Relaxed surfaces of CoGa3Si2O10 (P21212)

Miller indices refer to the conventional cell with roughly a = 7.8 Å, b = 8.1 Å, c = 5.7 Å. A slab's termination, or an adsorbate's site, needn't be the most stable one. Unless it was free, the lattice is the bulk crystal's, which may come from another functional.

A (110) slab with H2O added as an adsorbate (Co8Ga24H2O81Si16), relaxed in r2SCAN with the first 38 atoms held:
131
Lattice="-11.4348 0 0 -5.7174 -11.2427 0 0 0 26.9588" pbc="T T F"
O -14.195 -10.905 6.049
O -11.563 -10.869 5.964
O -8.478 -10.904 6.049
O -5.846 -10.869 5.965
O -7.108 -1.944 6.597
O -1.392 -1.944 6.599
Si -7.132 -0.296 6.64
Si -1.415 -0.296 6.641
Ga -15.754 -10.335 6.719
Ga -10.037 -10.335 6.719
O -15.738 -8.661 7.542
O -10.022 -8.661 7.543
Ga -12.85 -2.822 8.147
Ga -7.133 -2.822 8.145
O -12.829 -11.19 8.322
O -7.112 -11.19 8.323
O -15.753 -11.193 8.383
O -10.035 -11.194 8.383
O -12.861 -4.621 8.706
O -7.144 -4.621 8.707
O -10.045 -4.516 8.965
O -4.328 -4.515 8.965
O -8.657 -2.219 9.025
O -2.939 -2.22 9.029
Si -15.742 -8.63 9.135
Si -10.025 -8.63 9.135
O -11.365 -2.116 9.073
O -5.647 -2.115 9.07
Ga -14.29 -5.723 9.427
Co -11.494 -5.717 9.395
Ga -8.572 -5.723 9.428
Co -5.777 -5.718 9.395
Si -10.021 -2.938 9.467
Si -4.305 -2.938 9.467
Co -11.399 -0.179 9.548
Co -5.682 -0.179 9.548
Ga -8.577 -0.131 9.51
Ga -2.86 -0.13 9.511
O -12.85 -6.95 9.522
O -7.132 -6.951 9.524
O -10.048 -6.991 9.572
O -4.329 -6.992 9.572
O -11.334 -9.392 9.864
O -5.615 -9.394 9.863
O -14.395 -9.282 9.872
O -8.678 -9.279 9.872
Ga -12.844 -8.568 10.607
Ga -7.126 -8.575 10.615
O -7.13 -0.591 10.806
O -1.418 -0.586 10.827
O -9.999 -0.355 10.799
O -4.284 -0.353 10.805
O -10.035 -3.013 11.081
O -4.307 -3.003 11.082
O -11.542 -5.296 11.243
O -5.823 -5.289 11.24
O -8.461 -5.247 11.327
O -2.745 -5.245 11.326
Si -12.858 -5.846 12.096
Si -7.133 -5.849 12.093
O -12.864 -7.454 12.157
O -7.131 -7.454 12.155
Ga -10.014 -4.525 12.197
Ga -4.298 -4.512 12.199
O -12.856 -9.766 12.296
O -7.136 -9.766 12.299
Ga -10.022 -1.443 12.253
Ga -4.257 -1.423 12.282
Si -7.134 -0.132 12.351
Si -1.448 -0.135 12.387
O -8.461 -0.726 13.127
O -11.539 -0.687 13.211
O -5.827 -0.686 13.21
O -2.747 -0.714 13.189
O -10.012 -2.963 13.377
O -4.31 -2.964 13.376
O -4.285 -5.619 13.649
O -12.844 -5.38 13.644
O -7.124 -5.383 13.641
O -10.004 -5.619 13.651
Ga -12.863 -8.653 13.832
Ga -7.12 -8.664 13.835
O -14.399 -7.93 14.59
O -8.676 -7.928 14.563
O -11.36 -7.8 14.588
O -5.618 -7.821 14.591
O -10.078 -10.189 14.843
O -12.853 -10.259 14.937
O -7.101 -10.262 14.937
O -15.756 -10.225 14.876
Ga -14.299 -5.835 14.939
Co -11.403 -5.794 14.902
Ga -8.568 -5.832 14.93
Co -5.678 -5.797 14.905
Si -10.01 -3.04 14.988
Si -4.298 -3.024 14.988
Ga -8.566 -0.254 15.018
Co -5.779 -0.252 15.047
Co -11.479 -0.268 15.05
Si -15.747 -8.591 15.317
Si -10.04 -8.565 15.261
Ga -2.86 -0.18 15.296
O -11.35 -3.869 15.388
O -5.639 -3.862 15.385
O -8.653 -3.772 15.439
O -2.936 -3.751 15.44
O -10.029 -1.466 15.493
O -4.346 -1.458 15.49
O -7.141 -1.355 15.746
O -1.379 -1.361 15.79
O -10.032 -6.062 16.054
O -12.832 -6.027 16.132
O -7.112 -6.038 16.133
O -4.316 -6.021 16.073
Ga -12.837 -3.159 16.308
Ga -7.121 -3.152 16.302
O -15.753 -8.562 16.913
O -9.992 -8.567 16.887
O -8.835 -10.827 17.218
H -9.286 -9.912 17.25
Ga -10.032 -6.853 17.729
Ga -4.316 -6.884 17.728
H -8.035 -10.774 17.751
Si -12.853 -5.685 17.809
Si -7.126 -5.684 17.807
O -12.81 -4.041 17.862
O -7.117 -4.039 17.854
O -14.194 -6.319 18.411
O -8.464 -6.34 18.411
O -11.569 -6.375 18.485
O -5.845 -6.358 18.491

A (110) slab with H2O added as an adsorbate (Co8Ga24H2O81Si16), relaxed in r2SCAN with the first 38 atoms held:
131
Lattice="-11.4348 0 0 -5.7174 -11.2427 0 0 0 26.9588" pbc="T T F"
O -14.195 -10.905 6.049
O -11.563 -10.869 5.964
O -8.478 -10.904 6.049
O -5.846 -10.869 5.965
O -7.108 -1.944 6.597
O -1.392 -1.944 6.599
Si -7.132 -0.296 6.64
Si -1.415 -0.296 6.641
Ga -15.754 -10.335 6.719
Ga -10.037 -10.335 6.719
O -15.738 -8.661 7.542
O -10.022 -8.661 7.543
Ga -12.85 -2.822 8.147
Ga -7.133 -2.822 8.145
O -12.829 -11.19 8.322
O -7.112 -11.19 8.323
O -15.753 -11.193 8.383
O -10.035 -11.194 8.383
O -12.861 -4.621 8.706
O -7.144 -4.621 8.707
O -10.045 -4.516 8.965
O -4.328 -4.515 8.965
O -8.657 -2.219 9.025
O -2.939 -2.22 9.029
Si -15.742 -8.63 9.135
Si -10.025 -8.63 9.135
O -11.365 -2.116 9.073
O -5.647 -2.115 9.07
Ga -14.29 -5.723 9.427
Co -11.494 -5.717 9.395
Ga -8.572 -5.723 9.428
Co -5.777 -5.718 9.395
Si -10.021 -2.938 9.467
Si -4.305 -2.938 9.467
Co -11.399 -0.179 9.548
Co -5.682 -0.179 9.548
Ga -8.577 -0.131 9.51
Ga -2.86 -0.13 9.511
O -7.132 -6.951 9.526
O -12.85 -6.95 9.525
O -10.047 -6.991 9.572
O -4.329 -6.991 9.571
O -11.334 -9.393 9.864
O -5.616 -9.392 9.864
O -14.394 -9.28 9.875
O -8.679 -9.282 9.875
Ga -12.843 -8.567 10.61
Ga -7.127 -8.575 10.616
O -7.124 -0.59 10.808
O -1.414 -0.586 10.813
O -9.998 -0.355 10.802
O -4.287 -0.356 10.801
O -10.045 -3.006 11.083
O -4.321 -3.014 11.082
O -11.537 -5.296 11.243
O -5.822 -5.303 11.245
O -8.459 -5.24 11.327
O -2.741 -5.246 11.327
Si -7.14 -5.853 12.096
Si -12.85 -5.847 12.096
O -12.858 -7.454 12.161
O -7.157 -7.459 12.157
Ga -10.01 -4.512 12.204
Ga -4.297 -4.527 12.197
O -12.842 -9.766 12.301
O -7.123 -9.775 12.308
Ga -10.051 -1.429 12.273
Ga -4.289 -1.446 12.255
Si -7.134 -0.132 12.353
Si -1.392 -0.145 12.37
O -8.459 -0.725 13.124
O -2.741 -0.726 13.129
O -11.552 -0.7 13.247
O -5.823 -0.69 13.213
O -10.002 -2.959 13.384
O -4.296 -2.965 13.379
O -12.836 -5.377 13.643
O -7.12 -5.386 13.644
O -10.001 -5.618 13.652
O -4.277 -5.618 13.655
Ga -12.826 -8.655 13.84
Ga -7.138 -8.668 13.844
O -14.366 -7.921 14.597
O -8.679 -7.927 14.581
O -11.329 -7.821 14.6
O -5.614 -7.815 14.556
O -15.736 -10.193 14.846
O -12.841 -10.267 14.941
O -10.043 -10.226 14.88
Ga -14.279 -5.813 14.938
Co -11.392 -5.789 14.909
Ga -8.577 -5.841 14.938
Co -5.679 -5.81 14.898
O -7.157 -10.236 14.983
Si -10.01 -3.02 14.998
Si -4.299 -3.039 14.991
Ga -8.562 -0.259 15.009
Ga -2.841 -0.259 15.015
Co -5.768 -0.261 15.059
Co -11.468 -0.187 15.239
Si -15.732 -8.561 15.267
Si -10.018 -8.592 15.318
O -5.633 -3.876 15.393
O -11.358 -3.842 15.397
O -8.653 -3.765 15.441
O -2.94 -3.77 15.448
O -10.005 -1.451 15.51
O -4.325 -1.464 15.493
O -7.129 -1.361 15.744
O -1.458 -1.346 15.804
O -4.308 -6.094 16.051
O -12.824 -6.027 16.135
O -10.031 -6.019 16.076
O -7.108 -6.046 16.131
Ga -7.126 -3.157 16.303
Ga -12.847 -3.141 16.325
O -10.008 -8.561 16.915
O -4.389 -8.597 16.891
O -5.56 -10.891 17.056
H -5.137 -9.958 17.12
H -6.436 -10.84 17.46
Ga -10.037 -6.883 17.73
Ga -4.326 -6.876 17.733
Si -12.849 -5.691 17.81
Si -7.135 -5.688 17.805
O -12.851 -4.046 17.868
O -7.091 -4.044 17.853
O -14.187 -6.364 18.397
O -8.476 -6.322 18.409
O -11.563 -6.355 18.494
O -5.856 -6.378 18.492

A (110) slab with NH3 added as an adsorbate (Co8Ga24H3NO80Si16), relaxed in r2SCAN with the first 38 atoms held:
132
Lattice="-11.4348 0 0 -5.7174 -11.2427 0 0 0 26.9588" pbc="T T F"
O -14.195 -10.905 6.049
O -11.563 -10.869 5.964
O -8.478 -10.904 6.049
O -5.846 -10.869 5.965
O -7.108 -1.944 6.597
O -1.392 -1.944 6.599
Si -7.132 -0.296 6.64
Si -1.415 -0.296 6.641
Ga -15.754 -10.335 6.719
Ga -10.037 -10.335 6.719
O -15.738 -8.661 7.542
O -10.022 -8.661 7.543
Ga -12.85 -2.822 8.147
Ga -7.133 -2.822 8.145
O -12.829 -11.19 8.322
O -7.112 -11.19 8.323
O -15.753 -11.193 8.383
O -10.035 -11.194 8.383
O -12.861 -4.621 8.706
O -7.144 -4.621 8.707
O -10.045 -4.516 8.965
O -4.328 -4.515 8.965
O -8.657 -2.219 9.025
O -2.939 -2.22 9.029
Si -15.742 -8.63 9.135
Si -10.025 -8.63 9.135
O -11.365 -2.116 9.073
O -5.647 -2.115 9.07
Ga -14.29 -5.723 9.427
Co -11.494 -5.717 9.395
Ga -8.572 -5.723 9.428
Co -5.777 -5.718 9.395
Si -10.021 -2.938 9.467
Si -4.305 -2.938 9.467
Co -11.399 -0.179 9.548
Co -5.682 -0.179 9.548
Ga -8.577 -0.131 9.51
Ga -2.86 -0.13 9.511
O -7.133 -6.951 9.526
O -12.85 -6.948 9.508
O -10.046 -6.99 9.573
O -4.329 -6.99 9.572
O -11.333 -9.392 9.856
O -5.616 -9.392 9.868
O -14.396 -9.28 9.868
O -8.678 -9.28 9.877
Ga -12.842 -8.559 10.593
Ga -7.126 -8.572 10.615
O -7.131 -0.592 10.777
O -1.41 -0.601 10.8
O -10.009 -0.37 10.793
O -4.281 -0.368 10.798
O -10.06 -3.02 11.092
O -4.296 -3.022 11.087
O -11.526 -5.288 11.252
O -8.452 -5.252 11.342
O -5.826 -5.307 11.259
O -2.748 -5.236 11.338
O -12.861 -7.432 12.136
Si -7.136 -5.859 12.126
Si -12.848 -5.828 12.099
O -12.831 -9.735 12.242
O -7.141 -7.468 12.17
Ga -9.982 -4.519 12.227
Ga -4.319 -4.528 12.22
O -7.137 -9.792 12.307
Ga -9.999 -1.464 12.255
Ga -4.316 -1.469 12.254
Si -1.421 -0.16 12.35
Si -7.137 -0.097 12.308
O -2.738 -0.79 13.115
O -8.483 -0.645 13.053
O -5.823 -0.645 13.144
O -11.548 -0.745 13.203
O -9.818 -2.97 13.419
O -4.471 -2.984 13.404
O -9.966 -5.597 13.696
O -4.299 -5.61 13.689
O -12.825 -5.377 13.652
O -7.121 -5.403 13.683
Ga -7.132 -8.671 13.848
Ga -12.834 -8.621 13.788
O -14.392 -7.916 14.523
O -11.319 -7.798 14.53
O -8.672 -7.941 14.596
O -5.608 -7.839 14.589
O -15.776 -10.231 14.786
O -10.026 -10.231 14.774
O -7.138 -10.291 14.924
O -12.839 -10.212 14.877
Ga -14.294 -5.835 14.944
Co -11.374 -5.792 14.916
Ga -8.571 -0.222 14.944
Ga -8.558 -5.83 14.994
Co -5.675 -5.829 14.954
Si -4.373 -3.05 15.026
Si -9.919 -3.032 15.045
Co -11.493 -0.276 15.039
Ga -2.865 -0.28 15.001
Co -5.791 -0.234 14.969
Si -10.043 -8.623 15.246
Si -15.712 -8.616 15.254
O -11.309 -3.847 15.362
O -2.96 -3.751 15.398
O -7.165 -1.354 15.433
O -4.351 -1.451 15.465
O -10.034 -1.441 15.49
O -5.669 -3.881 15.567
O -8.598 -3.731 15.659
O -1.423 -1.366 15.732
O -4.3 -6.064 16.107
O -12.822 -6.035 16.131
O -10.022 -6.039 16.113
O -7.101 -6.194 16.161
Ga -12.837 -3.166 16.252
Ga -7.075 -2.971 16.554
O -15.626 -8.653 16.848
O -10.161 -8.66 16.837
Ga -10.122 -7.032 17.699
Ga -4.228 -7.018 17.711
Si -7.152 -6.183 17.827
Si -12.845 -5.672 17.803
O -12.827 -4.028 17.822
O -7.234 -4.513 18.002
H -6.623 -0.974 17.969
N -6.803 -1.961 18.073
O -8.482 -6.82 18.419
O -14.182 -6.314 18.423
O -5.827 -6.756 18.49
O -11.559 -6.339 18.498
H -7.555 -4.142 18.83
H -6.216 -2.339 18.803

A (110) slab with NH3 added as an adsorbate (Co8Ga24H3NO80Si16), relaxed in r2SCAN with the first 38 atoms held:
132
Lattice="-11.4348 0 0 -5.7174 -11.2427 0 0 0 26.9588" pbc="T T F"
O -14.195 -10.905 6.049
O -11.563 -10.869 5.964
O -8.478 -10.904 6.049
O -5.846 -10.869 5.965
O -7.108 -1.944 6.597
O -1.392 -1.944 6.599
Si -7.132 -0.296 6.64
Si -1.415 -0.296 6.641
Ga -15.754 -10.335 6.719
Ga -10.037 -10.335 6.719
O -15.738 -8.661 7.542
O -10.022 -8.661 7.543
Ga -12.85 -2.822 8.147
Ga -7.133 -2.822 8.145
O -12.829 -11.19 8.322
O -7.112 -11.19 8.323
O -15.753 -11.193 8.383
O -10.035 -11.194 8.383
O -12.861 -4.621 8.706
O -7.144 -4.621 8.707
O -10.045 -4.516 8.965
O -4.328 -4.515 8.965
O -8.657 -2.219 9.025
O -2.939 -2.22 9.029
Si -15.742 -8.63 9.135
Si -10.025 -8.63 9.135
O -11.365 -2.116 9.073
O -5.647 -2.115 9.07
Ga -14.29 -5.723 9.427
Co -11.494 -5.717 9.395
Ga -8.572 -5.723 9.428
Co -5.777 -5.718 9.395
Si -10.021 -2.938 9.467
Si -4.305 -2.938 9.467
Co -11.399 -0.179 9.548
Co -5.682 -0.179 9.548
Ga -8.577 -0.131 9.51
Ga -2.86 -0.13 9.511
O -12.85 -6.95 9.523
O -7.132 -6.951 9.529
O -10.048 -6.99 9.572
O -4.328 -6.992 9.571
O -11.334 -9.392 9.864
O -5.616 -9.393 9.865
O -14.395 -9.281 9.873
O -8.678 -9.279 9.873
Ga -12.844 -8.568 10.606
Ga -7.126 -8.577 10.62
O -7.128 -0.592 10.807
O -1.418 -0.582 10.826
O -9.997 -0.355 10.798
O -4.285 -0.353 10.804
O -10.039 -3.014 11.08
O -4.306 -3.003 11.082
O -11.541 -5.298 11.243
O -5.823 -5.294 11.242
O -8.459 -5.245 11.327
O -2.745 -5.246 11.326
Si -7.134 -5.852 12.094
Si -12.857 -5.847 12.095
O -12.864 -7.455 12.157
O -7.142 -7.457 12.161
Ga -10.011 -4.527 12.195
Ga -4.299 -4.512 12.199
Ga -10.02 -1.444 12.25
O -12.853 -9.766 12.296
O -7.135 -9.769 12.309
Ga -4.249 -1.42 12.283
Si -7.13 -0.131 12.351
Si -1.452 -0.14 12.389
O -8.457 -0.725 13.127
O -11.537 -0.69 13.205
O -5.822 -0.684 13.211
O -2.747 -0.716 13.192
O -9.997 -2.965 13.372
O -4.313 -2.961 13.377
O -10.001 -5.624 13.649
O -4.285 -5.621 13.648
O -12.843 -5.384 13.644
O -7.123 -5.388 13.643
Ga -12.856 -8.65 13.831
Ga -7.125 -8.67 13.845
O -14.395 -7.932 14.593
O -8.677 -7.934 14.591
O -11.354 -7.8 14.588
O -5.617 -7.825 14.593
O -12.846 -10.259 14.936
O -15.751 -10.226 14.881
O -10.075 -10.194 14.875
Ga -14.296 -5.843 14.934
Co -11.397 -5.793 14.9
Ga -8.566 -5.847 14.929
Co -5.676 -5.799 14.905
O -7.095 -10.266 14.953
Si -9.999 -3.042 14.982
Si -4.297 -3.028 14.986
Co -11.471 -0.277 15.042
Ga -8.562 -0.253 15.015
Co -5.777 -0.255 15.048
Si -15.745 -8.592 15.318
Si -10.048 -8.568 15.292
O -11.34 -3.873 15.373
O -5.636 -3.867 15.383
O -8.644 -3.773 15.437
O -2.937 -3.757 15.435
Ga -2.85 -0.172 15.362
O -10.021 -1.469 15.488
O -4.349 -1.468 15.514
O -7.138 -1.353 15.753
O -1.359 -1.385 15.763
O -12.828 -6.02 16.136
O -10.029 -6.031 16.058
O -7.109 -6.038 16.137
O -4.313 -6.023 16.072
Ga -12.827 -3.175 16.282
Ga -7.119 -3.155 16.296
O -15.75 -8.562 16.916
O -10.032 -8.534 16.908
N -8.697 -10.913 17.354
H -9.225 -10.026 17.445
H -7.768 -10.761 17.733
Ga -4.316 -6.88 17.726
Ga -10.04 -6.833 17.727
Si -12.856 -5.672 17.811
Si -7.125 -5.68 17.808
O -12.826 -4.024 17.856
O -7.1 -4.033 17.854
H -3.425 -0.385 17.921
O -14.196 -6.31 18.414
O -8.468 -6.321 18.414
O -5.845 -6.358 18.495
O -11.568 -6.338 18.498

A (110) slab with NH3 added as an adsorbate (Co8Ga24H3NO80Si16), relaxed in r2SCAN with the first 38 atoms held:
132
Lattice="-11.4348 0 0 -5.7174 -11.2427 0 0 0 26.9588" pbc="T T F"
O -14.195 -10.905 6.049
O -11.563 -10.869 5.964
O -8.478 -10.904 6.049
O -5.846 -10.869 5.965
O -7.108 -1.944 6.597
O -1.392 -1.944 6.599
Si -7.132 -0.296 6.64
Si -1.415 -0.296 6.641
Ga -15.754 -10.335 6.719
Ga -10.037 -10.335 6.719
O -15.738 -8.661 7.542
O -10.022 -8.661 7.543
Ga -12.85 -2.822 8.147
Ga -7.133 -2.822 8.145
O -12.829 -11.19 8.322
O -7.112 -11.19 8.323
O -15.753 -11.193 8.383
O -10.035 -11.194 8.383
O -12.861 -4.621 8.706
O -7.144 -4.621 8.707
O -10.045 -4.516 8.965
O -4.328 -4.515 8.965
O -8.657 -2.219 9.025
O -2.939 -2.22 9.029
Si -15.742 -8.63 9.135
Si -10.025 -8.63 9.135
O -11.365 -2.116 9.073
O -5.647 -2.115 9.07
Ga -14.29 -5.723 9.427
Co -11.494 -5.717 9.395
Ga -8.572 -5.723 9.428
Co -5.777 -5.718 9.395
Si -10.021 -2.938 9.467
Si -4.305 -2.938 9.467
Co -11.399 -0.179 9.548
Co -5.682 -0.179 9.548
Ga -8.577 -0.131 9.51
Ga -2.86 -0.13 9.511
O -12.85 -6.951 9.517
O -7.132 -6.951 9.518
O -10.047 -6.991 9.573
O -4.33 -6.992 9.57
O -11.333 -9.393 9.864
O -5.617 -9.392 9.864
O -14.393 -9.281 9.874
O -8.677 -9.283 9.873
Ga -12.842 -8.564 10.611
Ga -7.126 -8.565 10.611
O -7.127 -0.589 10.81
O -1.412 -0.59 10.811
O -10 -0.35 10.802
O -4.284 -0.359 10.804
O -10.033 -3.01 11.079
O -4.321 -3.021 11.086
O -11.549 -5.291 11.247
O -5.818 -5.303 11.251
O -8.456 -5.238 11.325
O -2.75 -5.25 11.331
Si -12.861 -5.845 12.111
Si -7.138 -5.844 12.105
O -12.858 -7.453 12.156
O -7.154 -7.452 12.157
Ga -10.015 -4.524 12.197
Ga -4.295 -4.537 12.222
O -12.837 -9.762 12.301
O -7.133 -9.761 12.3
Ga -4.296 -1.458 12.256
Ga -10.011 -1.441 12.252
Si -7.13 -0.125 12.355
Si -1.422 -0.124 12.355
O -8.459 -0.716 13.126
O -2.748 -0.719 13.13
O -11.547 -0.686 13.21
O -5.823 -0.689 13.215
O -10.006 -2.952 13.368
O -4.288 -2.967 13.393
O -10.003 -5.617 13.649
O -4.28 -5.617 13.692
O -12.86 -5.389 13.658
O -7.121 -5.383 13.652
Ga -12.844 -8.642 13.841
Ga -7.133 -8.644 13.842
O -14.389 -7.938 14.593
O -8.68 -7.928 14.591
O -11.337 -7.816 14.598
O -5.627 -7.821 14.596
O -12.846 -10.259 14.94
O -7.136 -10.257 14.937
O -15.769 -10.215 14.852
O -10.049 -10.218 14.891
Co -11.401 -5.784 14.902
Ga -8.579 -5.83 14.941
Co -5.679 -5.823 14.941
Ga -14.315 -5.86 15.004
Si -10.017 -3.023 14.98
Si -4.302 -3.04 15.009
Ga -8.579 -0.233 15.014
Ga -2.86 -0.244 15.022
Co -5.778 -0.254 15.061
Co -11.494 -0.244 15.052
Si -15.745 -8.574 15.328
Si -10.027 -8.58 15.323
O -5.637 -3.867 15.415
O -11.367 -3.844 15.35
O -8.658 -3.749 15.422
O -2.952 -3.766 15.486
O -4.329 -1.455 15.497
O -10.047 -1.447 15.488
O -7.15 -1.344 15.743
O -1.429 -1.34 15.741
O -4.335 -6.138 16.121
O -12.811 -6 16.144
O -10.04 -6.003 16.072
O -7.132 -6.018 16.149
Ga -12.836 -3.133 16.292
Ga -7.135 -3.141 16.297
O -15.739 -8.63 16.918
O -10.027 -8.543 16.919
Ga -10.04 -6.861 17.728
Si -12.819 -5.619 17.812
Si -7.155 -5.641 17.817
Ga -4.313 -7.011 17.909
O -12.711 -3.974 17.857
O -7.169 -3.991 17.861
O -8.492 -6.294 18.428
O -14.199 -6.165 18.383
O -11.566 -6.346 18.508
O -5.863 -6.267 18.499
H -15.314 -9.079 19.527
N -4.188 -8.128 19.682
H -5.091 -8.136 20.141
H -14.949 -7.659 20.278

A (110) slab with NH3 added as an adsorbate (Co8Ga24H3NO80Si16), relaxed in r2SCAN with the first 38 atoms held:
132
Lattice="-11.4348 0 0 -5.7174 -11.2427 0 0 0 26.9588" pbc="T T F"
O -14.195 -10.905 6.049
O -11.563 -10.869 5.964
O -8.478 -10.904 6.049
O -5.846 -10.869 5.965
O -7.108 -1.944 6.597
O -1.392 -1.944 6.599
Si -7.132 -0.296 6.64
Si -1.415 -0.296 6.641
Ga -15.754 -10.335 6.719
Ga -10.037 -10.335 6.719
O -15.738 -8.661 7.542
O -10.022 -8.661 7.543
Ga -12.85 -2.822 8.147
Ga -7.133 -2.822 8.145
O -12.829 -11.19 8.322
O -7.112 -11.19 8.323
O -15.753 -11.193 8.383
O -10.035 -11.194 8.383
O -12.861 -4.621 8.706
O -7.144 -4.621 8.707
O -10.045 -4.516 8.965
O -4.328 -4.515 8.965
O -8.657 -2.219 9.025
O -2.939 -2.22 9.029
Si -15.742 -8.63 9.135
Si -10.025 -8.63 9.135
O -11.365 -2.116 9.073
O -5.647 -2.115 9.07
Ga -14.29 -5.723 9.427
Co -11.494 -5.717 9.395
Ga -8.572 -5.723 9.428
Co -5.777 -5.718 9.395
Si -10.021 -2.938 9.467
Si -4.305 -2.938 9.467
Co -11.399 -0.179 9.548
Co -5.682 -0.179 9.548
Ga -8.577 -0.131 9.51
Ga -2.86 -0.13 9.511
O -7.133 -6.951 9.529
O -12.85 -6.95 9.526
O -10.047 -6.991 9.571
O -4.328 -6.991 9.571
O -11.334 -9.393 9.865
O -5.616 -9.392 9.868
O -14.393 -9.279 9.873
O -8.678 -9.28 9.877
Ga -12.843 -8.567 10.609
Ga -7.127 -8.576 10.624
O -7.124 -0.592 10.81
O -1.417 -0.578 10.807
O -9.993 -0.357 10.797
O -4.288 -0.356 10.801
O -10.048 -3.009 11.084
O -4.314 -3.016 11.082
O -11.537 -5.296 11.244
O -5.824 -5.299 11.245
O -8.46 -5.248 11.331
O -2.742 -5.249 11.329
Si -7.138 -5.859 12.098
Si -12.85 -5.849 12.096
O -12.855 -7.456 12.161
O -7.139 -7.464 12.164
Ga -10.007 -4.514 12.206
Ga -4.3 -4.531 12.197
O -12.846 -9.766 12.301
O -7.129 -9.779 12.327
Ga -10.059 -1.429 12.27
Ga -4.292 -1.448 12.253
Si -1.389 -0.151 12.369
Si -7.138 -0.131 12.354
O -8.466 -0.718 13.128
O -2.742 -0.734 13.127
O -11.549 -0.709 13.23
O -5.826 -0.689 13.214
O -9.987 -2.955 13.388
O -4.316 -2.968 13.376
O -12.839 -5.385 13.645
O -7.123 -5.394 13.648
O -10.004 -5.622 13.653
O -4.285 -5.627 13.653
Ga -12.827 -8.654 13.839
Ga -7.124 -8.682 13.867
O -14.368 -7.922 14.597
O -8.675 -7.932 14.582
O -11.328 -7.823 14.604
O -5.609 -7.827 14.596
O -12.84 -10.265 14.942
O -15.738 -10.203 14.912
O -10.047 -10.23 14.879
Ga -14.284 -5.829 14.934
Co -11.393 -5.794 14.91
Ga -8.574 -5.847 14.937
Co -5.68 -5.808 14.906
O -7.163 -10.245 15.018
Si -10.009 -3.027 14.999
Si -4.307 -3.041 14.987
Ga -8.566 -0.254 15.004
Ga -2.844 -0.268 15.008
Co -5.772 -0.261 15.059
Si -15.718 -8.565 15.31
Si -10.016 -8.596 15.318
Co -11.479 -0.204 15.294
O -11.356 -3.854 15.385
O -5.64 -3.875 15.393
O -8.652 -3.771 15.443
O -2.948 -3.776 15.433
O -10.009 -1.465 15.547
O -4.329 -1.467 15.491
O -7.136 -1.358 15.749
O -1.47 -1.378 15.785
O -4.308 -6.057 16.061
O -12.826 -6.018 16.142
O -10.028 -6.022 16.075
O -7.109 -6.041 16.14
Ga -12.857 -3.166 16.3
Ga -7.129 -3.156 16.301
O -10.004 -8.564 16.916
O -15.748 -8.548 16.926
N -5.693 -10.948 17.13
H -5.144 -10.076 17.255
H -6.64 -10.776 17.453
Ga -10.03 -6.884 17.728
Ga -4.309 -6.841 17.742
H -11.014 -0.455 17.689
Si -12.837 -5.675 17.817
Si -7.135 -5.68 17.812
O -12.816 -4.027 17.866
O -7.107 -4.034 17.859
O -14.182 -6.309 18.425
O -8.471 -6.323 18.418
O -11.554 -6.352 18.495
O -5.847 -6.352 18.499
